Relaxed point defects in ScNbO4 (P2/c)

Each is one defect in a periodic cell, named by the atoms that it adds and removes. Nearby atoms may have rearranged, and its site needn't be the most stable one. Unless it was free, the lattice is the bulk crystal's, which may come from another functional.

One O vacancy (Nb16O63Sc16, charge -1, atomic moments summing to 0.9 μB), loosely relaxed in r2SCAN:
95
Lattice="9.6428 -5.6885 -0.0169 -9.6428 -5.6885 0.0169 0.1746 -5.6885 -10.1837" pbc="T T T"
O -3.313 -14.812 -9.852
O 1.508 -14.801 -9.906
O -3.288 -9.113 -9.851
O 1.499 -9.102 -9.847
O 1.306 -6.274 -9.753
O -3.515 -12 -9.72
O 1.305 -12.01 -9.715
O 6.143 -11.989 -9.727
Sc 0.215 -16.002 -8.861
Nb -2.261 -13.172 -8.909
Nb 2.565 -13.212 -8.903
Sc 0.164 -10.352 -8.911
Sc -4.663 -10.32 -8.898
Sc 4.957 -10.333 -8.913
Nb -2.225 -7.457 -8.903
Nb 2.532 -7.43 -8.869
O -5.79 -11.999 -8.088
O -0.994 -12.008 -8.096
O 3.829 -12.004 -8.117
O -0.944 -6.307 -8.088
O -1.208 -14.82 -7.952
O -6.042 -9.153 -7.985
O -1.19 -9.118 -7.956
O 3.599 -9.12 -7.962
O 1.421 -13.695 -7.358
O -3.334 -7.932 -7.318
O 1.463 -7.941 -7.297
O 6.291 -7.947 -7.331
O 1.262 -10.77 -7.177
O 6.071 -10.757 -7.188
O -3.547 -10.748 -7.176
Sc 0.113 -12.444 -6.371
Nb -7.19 -9.684 -6.373
Nb -2.295 -9.581 -6.361
Nb 2.526 -9.604 -6.366
Nb 7.334 -9.591 -6.378
Sc -4.731 -6.752 -6.373
Sc 4.935 -6.725 -6.361
Sc 0.121 -6.725 -6.343
O -5.847 -10.822 -5.555
O -1.041 -10.761 -5.562
O 3.788 -10.766 -5.563
O -1.037 -5.065 -5.565
O -1.243 -7.951 -5.396
O 3.584 -7.968 -5.427
O -6.105 -7.941 -5.426
O 8.38 -7.938 -5.428
O -3.406 -9.13 -4.77
O 1.425 -9.123 -4.782
O 6.248 -9.138 -4.774
O -8.273 -9.106 -4.749
O 1.244 -6.299 -4.651
O 1.204 -11.991 -4.644
O -3.608 -6.328 -4.637
O 6.044 -6.323 -4.634
Sc 4.892 -10.364 -3.829
Sc -4.785 -10.346 -3.832
Sc 0.061 -10.335 -3.835
Nb -7.173 -7.495 -3.843
Nb -2.354 -7.487 -3.804
Nb 2.499 -7.475 -3.836
Nb 7.304 -7.484 -3.823
Sc 0.079 -4.65 -3.831
O -1.083 -11.997 -3.004
O -5.906 -6.328 -2.999
O -1.074 -6.33 -3.008
O 3.751 -6.318 -2.998
O -6.126 -9.126 -2.86
O -1.301 -9.136 -2.862
O 3.538 -9.134 -2.889
O -1.298 -3.443 -2.865
O -3.444 -7.937 -2.212
O 1.397 -7.928 -2.238
O 6.207 -7.934 -2.225
O 1.38 -2.233 -2.225
O 1.171 -10.733 -2.11
O -3.648 -5.063 -2.076
O 5.988 -5.054 -2.101
O 1.169 -5.044 -2.077
Nb -2.382 -9.595 -1.258
Nb 2.446 -9.582 -1.294
Sc -4.82 -6.732 -1.255
Sc 0.042 -6.725 -1.269
Sc 4.847 -6.711 -1.269
Nb -2.387 -3.896 -1.265
Nb 2.422 -3.86 -1.263
Sc 0.035 -1.012 -1.273
O -5.939 -5.052 -0.455
O -1.12 -5.057 -0.458
O 3.695 -5.036 -0.47
O -1.112 -10.731 -0.428
O -1.34 -7.93 -0.324
O 3.495 -7.939 -0.341
O -1.33 -2.235 -0.322
O 3.458 -2.223 -0.312

One O vacancy (Nb40O159Sc40, charge +2), relaxed in r2SCAN:
239
Lattice="-14.5516 0 5.1172 -9.5555 -11.3771 -5.075 9.5555 -11.3771 5.075" pbc="T T T"
Nb -7.175 -13.143 -3.806
Sc -9.764 -10.52 -3.682
O -5.914 -11.99 -2.989
O -6.241 -9.141 -2.964
O -6.123 -14.796 -2.856
O -10.763 -12.059 -2.93
O -10.957 -9.142 -2.822
O -8.332 -7.988 -2.316
O -8.275 -13.629 -2.228
O -13.31 -10.755 -2.062
O -8.505 -10.784 -2.059
Sc -4.799 -18.111 -1.271
Nb -7.204 -15.274 -1.261
Nb -2.391 -15.287 -1.27
Sc -4.799 -12.427 -1.27
Nb -7.241 -9.618 -1.265
Nb -2.399 -9.591 -1.264
Sc -9.646 -6.745 -1.257
Nb -12.036 -15.298 -1.236
Sc -9.625 -12.478 -1.194
Sc -14.454 -12.416 -1.242
Nb -12.062 -9.6 -1.219
Sc -4.74 -6.718 -1.2
O -1.117 -16.459 -0.477
O -5.946 -16.44 -0.453
O -5.957 -10.741 -0.467
O -1.131 -10.749 -0.462
O -1.116 -5.052 -0.455
O -10.779 -16.458 -0.416
O -15.607 -10.751 -0.426
O -10.785 -10.769 -0.434
O -20.416 -10.735 -0.427
O -6.203 -7.929 -0.382
O -5.926 -5.065 -0.442
O -1.254 -19.364 -0.281
O -6.148 -19.321 -0.305
O -10.999 -13.657 -0.277
O -15.814 -13.629 -0.289
O -6.167 -13.625 -0.31
O -1.337 -13.642 -0.321
O -15.819 -7.94 -0.286
O -10.996 -7.949 -0.294
O -1.347 -7.936 -0.323
O -1.327 -2.244 -0.306
O -3.465 -20.507 0.31
O -13.139 -14.813 0.348
O -8.321 -14.8 0.32
O -3.484 -14.821 0.321
O -18.004 -9.101 0.321
O -13.153 -9.118 0.35
O -8.333 -9.12 0.293
O -3.505 -9.105 0.313
O -3.478 -3.432 0.315
O -8.512 -17.685 0.481
O -3.68 -17.704 0.456
O -18.173 -11.992 0.489
O -13.347 -12.004 0.488
O -8.511 -11.995 0.488
O -3.697 -12.003 0.458
O -22.958 -11.901 0.516
O -13.341 -6.312 0.479
O -8.525 -6.318 0.455
O -3.672 -6.294 0.495
Sc -4.846 -21.701 1.276
Nb -7.252 -18.857 1.284
Nb -2.426 -18.87 1.27
Sc -0.029 -16.052 1.265
Sc -14.514 -15.998 1.289
Sc -9.657 -16.025 1.297
Sc -4.839 -16.039 1.28
Nb -16.907 -13.157 1.302
Nb -12.098 -13.17 1.311
Nb -7.249 -13.166 1.293
Nb -2.434 -13.171 1.266
Sc -19.312 -10.337 1.308
Sc -14.503 -10.338 1.308
Sc -9.68 -10.338 1.293
Sc -4.838 -10.339 1.279
Sc -0.012 -10.343 1.267
Nb -16.9 -7.471 1.308
Nb -12.082 -7.469 1.304
Nb -7.262 -7.477 1.259
Nb -2.413 -7.48 1.294
Sc -9.67 -4.639 1.28
Sc -4.84 -4.635 1.288
Sc -0.015 -4.63 1.275
Nb -7.214 -1.825 1.278
Nb -2.493 -1.843 1.266
Nb 2.451 -18.739 1.381
O -15.633 -17.687 2.084
O -10.82 -17.715 2.124
O -5.992 -17.695 2.098
O -1.176 -17.698 2.089
O 3.688 -17.617 2.144
O -15.646 -12 2.118
O -10.817 -12.014 2.105
O -5.985 -12.006 2.098
O -1.166 -12.01 2.068
O 3.655 -12.01 2.069
O -15.646 -6.306 2.116
O -10.819 -6.302 2.099
O -5.999 -6.314 2.063
O -1.155 -6.312 2.09
O 3.651 -6.308 2.076
O -5.989 -0.629 2.084
O -6.214 -20.505 2.243
O -6.209 -14.827 2.229
O -1.367 -14.819 2.227
O 3.461 -14.813 2.224
O -15.875 -9.123 2.245
O -11.034 -9.124 2.244
O -6.215 -9.128 2.206
O -1.377 -9.129 2.226
O 3.465 -9.116 2.209
O -1.396 -3.455 2.245
O -6.208 -3.44 2.238
O -15.858 -14.804 2.253
O -11.026 -14.832 2.262
O -11.017 -3.416 2.254
O 1.306 -13.67 2.846
O 1.309 -7.943 2.849
O -13.1 -19.349 2.887
O -8.359 -19.307 2.884
O -3.528 -19.325 2.862
O -13.176 -13.651 2.901
O -18.001 -13.635 2.891
O -8.352 -13.645 2.875
O -3.518 -13.634 2.868
O -18.026 -7.951 2.882
O -13.179 -7.94 2.888
O -8.353 -7.943 2.854
O -3.532 -7.949 2.87
O -8.356 -2.261 2.857
O -3.56 -2.277 2.869
O -8.549 -22.147 3.009
O -13.38 -16.459 3.009
O 1.131 -16.508 2.958
O -18.204 -16.442 3.029
O -3.739 -16.446 3.014
O -13.386 -10.758 3.028
O -8.564 -10.756 3.018
O 1.101 -10.766 2.992
O -18.218 -10.747 3.036
O -3.734 -10.748 3.012
O -18.177 -5.056 3.036
O -13.381 -5.05 3.023
O -8.567 -5.065 3.007
O -3.748 -5.069 3.015
O 1.085 -5.056 3.002
O -8.588 -16.46 3.055
Nb -11.906 -20.975 3.563
Nb -7.31 -20.965 3.835
Sc -14.536 -18.11 3.8
Sc -4.888 -18.119 3.826
Nb -12.117 -15.311 3.842
Nb -7.293 -15.287 3.823
Nb -2.475 -15.282 3.815
Nb 2.356 -15.309 3.802
Sc -0.059 -12.461 3.77
Sc -14.536 -12.425 3.843
Sc -9.711 -12.433 3.832
Sc -4.876 -12.42 3.829
Sc 4.758 -12.423 3.794
Nb -12.122 -9.597 3.839
Nb -7.298 -9.591 3.815
Nb -2.463 -9.599 3.821
Nb 2.369 -9.593 3.783
Sc -14.529 -6.722 3.846
Sc -9.713 -6.728 3.823
Sc -4.912 -6.727 3.789
Sc -0.036 -6.72 3.811
Nb -16.906 -3.891 3.826
Nb -12.123 -3.888 3.838
Nb -7.321 -3.901 3.835
Sc -9.701 -1.059 3.83
Sc -9.719 -18.111 3.852
O -6.042 -16.449 4.642
O -1.203 -16.445 4.616
O -10.861 -10.765 4.645
O -1.193 -10.768 4.605
O 3.62 -10.755 4.615
O -6.032 -10.746 4.639
O 8.439 -10.75 4.637
O -10.865 -5.052 4.649
O -6.052 -5.062 4.63
O -10.893 -16.505 4.699
O -1.444 -7.905 4.737
O -11.308 -19.44 4.813
O -11.053 -13.669 4.796
O 3.424 -13.657 4.761
O -6.235 -13.633 4.78
O -1.409 -13.636 4.782
O -11.069 -7.94 4.781
O -6.244 -7.942 4.77
O -11.077 -2.232 4.799
O -13.204 -14.853 5.436
O -8.374 -14.799 5.418
O -3.561 -14.807 5.414
O 1.268 -14.845 5.385
O -13.211 -9.125 5.431
O -8.388 -9.123 5.415
O -3.533 -9.123 5.445
O 1.271 -9.124 5.382
O -13.23 -3.393 5.421
O -8.412 -3.426 5.416
O 1.064 -12.065 5.5
O 5.86 -12.003 5.541
O -3.801 -6.277 5.525
O -13.446 -17.795 5.552
O -8.639 -17.701 5.577
O -13.422 -12.023 5.569
O -8.593 -12.002 5.555
O -3.774 -11.989 5.566
O -13.418 -6.296 5.569
O -8.609 -6.309 5.557
Sc 0.022 -10.448 6.273
Nb -2.54 -7.415 6.292
Sc -9.714 -15.978 6.378
Sc -4.921 -16.026 6.36
Nb -12.152 -13.181 6.376
Nb -2.51 -13.161 6.362
Nb -7.319 -13.145 6.37
Sc -9.747 -10.344 6.364
Sc -4.934 -10.33 6.367
Nb -12.159 -7.465 6.371
Nb -7.348 -7.472 6.356
Sc -9.764 -4.641 6.383
O -6.054 -11.991 7.202
O -1.283 -11.955 7.201
O -1.323 -9.138 7.176
O -6.268 -14.802 7.321
O -6.267 -9.11 7.333
O -8.42 -13.625 7.956
O -3.605 -13.601 7.961
O -8.405 -7.936 7.982
O -8.63 -10.758 8.1
O -3.822 -10.678 8.158
Sc -4.955 -12.404 8.939
Nb -7.377 -9.591 8.906

One interstitial Cu atom (CuNb8O32Sc8, net moment 1 μB), relaxed in r2SCAN with the lattice free:
49
Lattice="4.7698 5.7464 5.1356 4.7582 -5.6822 5.0742 9.7427 22.8672 0.0911" pbc="T T T"
O 6.253 13.678 0.417
Nb 2.415 3.797 1.163
Nb 7.292 15.347 1.339
O 3.836 5.009 2.088
O 8.533 16.508 2.139
O 3.41 2.224 2.228
O 8.339 13.683 2.304
O 6.204 9.212 2.921
O 5.991 6.367 3.047
O 11.082 20.687 2.973
O 10.716 17.959 3.131
Sc 4.827 -0.995 3.849
Nb 7.247 7.536 3.823
Sc 4.93 4.653 3.863
Sc 9.656 10.45 3.86
Sc 9.548 16.113 3.913
Nb 12.081 19.111 3.934
O 8.466 6.367 4.675
O 8.359 9.146 4.75
O 8.492 12.096 4.692
O 13.382 17.858 4.681
O 13.367 23.558 4.698
O 13.155 20.652 4.875
O 6.12 2.299 5.406
O 6.121 7.984 5.397
O 11.014 13.688 5.505
O 5.873 -0.605 5.608
O 5.938 5.099 5.637
O 10.805 10.799 5.597
O 10.762 16.5 5.642
Nb 7.21 3.94 6.411
Sc 9.581 6.786 6.407
Sc 14.466 18.219 6.428
Sc 14.477 23.941 6.429
Sc 9.597 12.461 6.464
Nb 12.046 15.36 6.454
O 8.471 5.077 7.21
O 13.312 16.526 7.233
O 8.194 2.284 7.337
O 13.069 13.708 7.351
O 10.998 9.212 8.009
O 10.724 6.424 8.151
O 15.564 17.89 8.195
O 15.809 20.713 8.153
Cu 16.888 22.399 8.583
Nb 11.991 7.558 8.964
Nb 16.818 19.024 9.019
O 13.021 9.212 9.943
O 17.908 20.705 9.968

One interstitial P atom (Nb12O48PSc12, net moment 3 μB), relaxed in r2SCAN with the lattice free:
73
Lattice="-4.8952 -5.7417 5.1437 -4.902 5.7668 5.1653 5.1623 -0.0416 -20.5903" pbc="T T T"
O 3.972 -0.638 -18.576
Nb 2.674 1.84 -16.749
O 1.586 2.257 -15.129
O 1.316 -0.634 -15.01
Sc 0.252 -4.709 -14.197
Sc 0.163 1.03 -14.241
O -0.907 -0.677 -13.376
O -1.099 -3.486 -13.196
O -1.085 2.283 -13.144
O 1.617 -2.304 -12.497
O 1.365 0.552 -12.483
Sc 0.201 -1.121 -11.644
Nb -2.181 1.792 -11.602
O -1.007 -5.07 -10.819
O -0.97 0.583 -10.811
O -1.165 -2.29 -10.607
O -0.943 3.481 -10.495
O -3.234 2.25 -9.984
O 1.294 -0.796 -9.861
O -3.492 -0.702 -9.77
Nb -2.39 3.92 -9.098
Nb -2.25 -1.918 -9.007
Sc 0.103 0.743 -9.036
O -1.003 -0.777 -8.151
O -1.239 -3.549 -8.059
O -1.03 2.289 -8.066
O -3.304 -2.298 -7.352
O -3.502 0.712 -7.317
O 1.264 0.577 -7.238
Nb -2.402 -3.984 -6.502
Sc -4.698 -0.945 -6.538
Nb -2.266 1.866 -6.451
Sc 0.138 -1.043 -6.403
O -0.998 0.677 -5.648
O -1.248 3.484 -5.419
O -1.152 -2.241 -5.234
O -3.491 -3.677 -4.935
O -3.756 -0.583 -4.835
O -3.323 2.21 -4.832
Sc -4.727 0.998 -3.901
Sc 0.05 0.994 -3.869
P -1.73 -2.011 -3.783
Nb -2.332 3.873 -3.838
Nb -4.236 -2.193 -3.749
O -0.978 -0.811 -3.103
O -5.71 -0.766 -3.048
O -1.292 2.243 -2.894
O -3.412 3.48 -2.222
O -3.628 0.698 -2.077
O -3.626 -2.269 -1.813
Nb -2.527 -3.862 -1.282
Nb -2.38 1.83 -1.284
Sc -4.897 -0.869 -1.13
O -1.09 0.669 -0.528
O -5.966 0.765 -0.413
O -1.352 -2.245 -0.293
O -3.425 2.254 0.347
O -3.416 -3.561 0.45
O -3.657 5.086 0.49
O -3.694 -0.615 0.574
Nb -2.432 -1.818 1.299
Sc -4.802 1.063 1.297
O -6.01 -0.631 2.068
O -6.123 2.461 2.243
O -3.475 3.546 2.906
O -3.44 -2.199 2.97
O -3.756 0.731 3.055
Sc -4.926 -0.964 3.825
Sc -4.849 4.705 3.945
O -6.047 0.729 4.619
O -6.222 -2.241 4.819
Nb -7.298 -1.812 6.418
O -8.607 0.698 8.223

One interstitial Ni atom (Nb12NiO48Sc12), relaxed in r2SCAN with the lattice free:
73
Lattice="-4.9054 -5.7155 5.1172 -4.9054 5.7156 5.1171 5.1574 -0.0001 -20.4526" pbc="T T T"
O 4.002 -0.653 -18.373
Nb 2.772 1.865 -16.608
O 1.606 2.275 -14.974
O 1.374 -0.674 -14.858
Sc 0.241 -4.664 -14.057
Sc 0.226 0.999 -14.012
O -0.923 -0.668 -13.22
O -1.104 -3.43 -13.106
O -1.144 2.26 -13.105
O 1.573 -2.243 -12.46
O 1.347 0.654 -12.285
Sc 0.201 -1.042 -11.491
Nb -2.214 1.821 -11.505
O -0.957 -5.07 -10.667
O -0.959 0.663 -10.708
O -1.164 -2.246 -10.529
O -1.18 3.467 -10.545
O -3.293 2.25 -9.905
O 1.301 -0.66 -9.745
O -3.518 -0.639 -9.746
Sc 0.144 1.039 -8.961
Nb -2.286 -1.802 -8.927
Nb -2.258 3.902 -8.946
O -1.004 -0.656 -8.148
O -1.23 -3.463 -7.983
O -1.226 2.248 -7.99
O -3.341 -2.228 -7.331
O 1.253 0.645 -7.225
O -3.566 0.67 -7.183
Nb -2.305 -3.896 -6.387
Sc -4.718 -1.02 -6.369
Sc 0.109 -1.02 -6.406
Nb -2.305 1.821 -6.387
O -1.043 0.67 -5.592
O -1.269 -2.228 -5.444
O -1.277 3.472 -5.431
O -3.379 -3.463 -4.792
O -3.383 2.248 -4.785
O -3.606 -0.656 -4.626
Nb -2.323 -1.802 -3.848
Sc -4.753 1.039 -3.813
Sc 0.055 1.052 -3.835
Nb -2.351 3.902 -3.828
O -5.91 -0.66 -3.03
O -1.092 -0.639 -3.029
O -1.316 2.25 -2.87
O -3.446 -2.246 -2.246
O -3.429 3.467 -2.229
O -3.65 0.663 -2.067
Nb -2.476 -3.85 -1.284
Sc -4.81 -1.042 -1.283
Nb -2.395 1.821 -1.269
O -5.957 0.654 -0.49
O -1.126 0.677 -0.469
O -1.363 -2.209 -0.324
O -3.505 -3.429 0.332
O -3.466 2.26 0.33
O -3.687 -0.668 0.446
O -3.706 5.063 0.481
Sc -4.835 0.999 1.238
Nb -2.427 -1.791 1.291
O -5.984 -0.674 2.084
O -6.216 2.275 2.199
O -3.508 -2.253 2.88
O -3.578 0.602 2.908
O -3.499 3.507 2.885
Sc -4.883 -1.058 3.839
Ni -4.883 1.587 3.839
Sc -4.883 4.739 3.839
O -6.259 -2.253 4.798
O -6.188 0.602 4.77
Nb -7.34 -1.791 6.387
O -8.64 0.677 8.147

One interstitial N atom (NNb12O48Sc12, net moment 1 μB), relaxed in r2SCAN with the lattice free:
73
Lattice="-4.8912 -5.6927 5.104 -4.9314 5.7405 5.1192 5.1459 -0.045 -20.4473" pbc="T T T"
O 3.982 -0.657 -18.363
Nb 2.671 1.767 -16.59
O 1.61 -3.468 -15.061
O 1.628 2.235 -14.979
O 1.379 -0.678 -14.846
Sc 0.236 -4.653 -14.069
Sc 0.381 1.09 -13.834
O -0.9 -0.661 -13.263
O -1.15 -3.483 -13.069
O -1.12 2.296 -13.084
O 1.552 -2.285 -12.485
O 1.432 0.581 -12.176
Sc 0.204 -1.093 -11.482
Nb -2.217 1.82 -11.519
O -0.958 -5.07 -10.696
O -0.97 0.642 -10.747
O -1.187 -2.258 -10.537
O -1.196 3.47 -10.54
O -3.532 -0.637 -9.75
O 1.297 -0.69 -9.723
Nb -2.281 -1.795 -8.957
Sc 0.121 1.043 -8.988
Nb -2.281 3.913 -8.939
O -1.023 -0.665 -8.153
O -1.201 -3.467 -7.98
O -1.276 2.236 -8.019
O -3.37 -2.29 -7.378
O -3.583 0.664 -7.202
O 1.092 0.732 -7.235
Nb -2.22 -3.87 -6.355
Sc -4.721 -1.025 -6.416
Sc 0.157 -0.975 -6.427
Nb -2.308 1.811 -6.401
O -1.067 0.671 -5.571
O -1.256 -2.195 -5.467
O -1.297 3.474 -5.483
O -3.355 -3.43 -4.792
O -3.398 2.256 -4.795
O -3.608 -0.629 -4.661
Nb -2.33 -1.76 -3.884
Sc -4.768 1.055 -3.833
Sc 0.065 1.059 -3.835
Nb -2.354 3.893 -3.846
O -5.911 -0.638 -3.024
O -1.078 -0.639 -3.047
O -1.316 2.246 -2.865
O -3.444 -2.172 -2.272
O -3.393 3.517 -2.195
O -3.658 0.698 -2.082
Nb -2.492 -3.755 -1.37
Sc -4.803 -0.971 -1.255
Nb -2.394 1.832 -1.252
O -1.112 0.689 -0.482
O -1.409 -2.073 -0.382
O -5.914 0.715 -0.441
O -3.496 -3.397 0.297
O -3.474 2.262 0.348
O -3.667 -0.592 0.484
O -3.702 5.069 0.501
Nb -2.395 -1.757 1.235
Sc -4.828 1.051 1.333
O -5.902 -0.725 1.976
O -6.242 2.302 2.214
O -3.483 -2.262 2.835
O -3.513 3.484 2.9
O -3.775 0.661 3.104
Sc -4.811 -1.163 3.828
Sc -4.88 4.755 3.82
O -6.48 0.189 4.152
O -6.203 -2.295 4.86
N -5.979 1.159 4.883
Nb -7.328 -1.769 6.411
O -8.628 0.716 8.122

One interstitial Cl atom (ClNb12O48Sc12, net moment 1 μB), relaxed in r2SCAN with the lattice free:
73
Lattice="-4.9677 -5.6626 5.1449 -4.9828 5.7052 5.1778 5.3386 -0.0656 -20.5262" pbc="T T T"
O 4.111 -0.733 -18.508
Nb 2.83 1.717 -16.678
O 1.596 -3.443 -15.173
O 1.868 2.108 -15.029
O 1.423 -0.712 -14.937
Sc 0.242 1.08 -14.207
Sc 0.302 -4.689 -14.139
O -0.899 -0.671 -13.333
O -1.086 -3.5 -13.153
O -1.086 2.212 -13.012
O 1.606 -2.266 -12.52
O 1.367 0.616 -12.452
Sc 0.227 -1.033 -11.6
Nb -2.255 1.755 -11.515
O -0.872 -5.112 -10.773
O -0.932 0.632 -10.738
O -1.131 -2.246 -10.639
O -1.162 3.426 -10.498
O -3.486 -0.676 -9.802
O 1.348 -0.655 -9.839
Sc 0.181 1.051 -9.052
Nb -2.189 -1.8 -9.042
Nb -2.286 3.89 -8.943
O -0.927 -0.657 -8.232
O -1.145 -3.45 -8.064
O -1.435 2.092 -8.111
O -3.293 -2.249 -7.432
O 1.389 0.594 -7.276
O -3.617 0.599 -7.201
Nb -2.335 -3.907 -6.577
Sc 0.243 -0.971 -6.523
Sc -4.756 -1.115 -6.425
Nb -2.359 1.764 -6.426
O -1.014 0.677 -5.657
O -1.182 -2.188 -5.611
O -1.299 3.455 -5.454
O -3.34 -3.429 -4.979
O -3.416 2.216 -4.801
O -3.557 -0.645 -4.724
Nb -2.185 -1.781 -4.12
Sc 0.06 1.03 -3.863
Nb -2.387 3.879 -3.86
Sc -4.774 1 -3.839
O -1.074 -0.65 -3.142
O -6.075 -0.564 -2.96
O -1.329 2.221 -2.876
Cl -4.055 -2.429 -2.569
O -3.457 3.428 -2.26
O -3.702 0.637 -2.064
Nb -2.328 -3.92 -1.263
Nb -2.425 1.808 -1.275
Sc -4.994 -0.761 -1.048
O -2.183 -1.787 -0.931
O -1.16 0.642 -0.505
O -6.049 0.787 -0.369
O -3.416 -3.564 0.329
O -3.535 2.211 0.324
O -3.769 5.015 0.487
O -3.828 -0.618 0.625
Nb -2.42 -1.863 1.188
Sc -4.875 1.074 1.404
O -6.094 -0.651 2.1
O -6.358 2.34 2.253
O -3.564 -2.256 2.795
O -3.631 3.419 2.88
O -3.816 0.646 3.12
Sc -4.955 -1.142 3.836
Sc -5.083 4.593 3.885
O -6.144 0.521 4.601
O -6.402 -2.243 4.829
O -5.787 3.017 5.275
Nb -7.489 -1.791 6.445
O -8.814 0.639 8.209
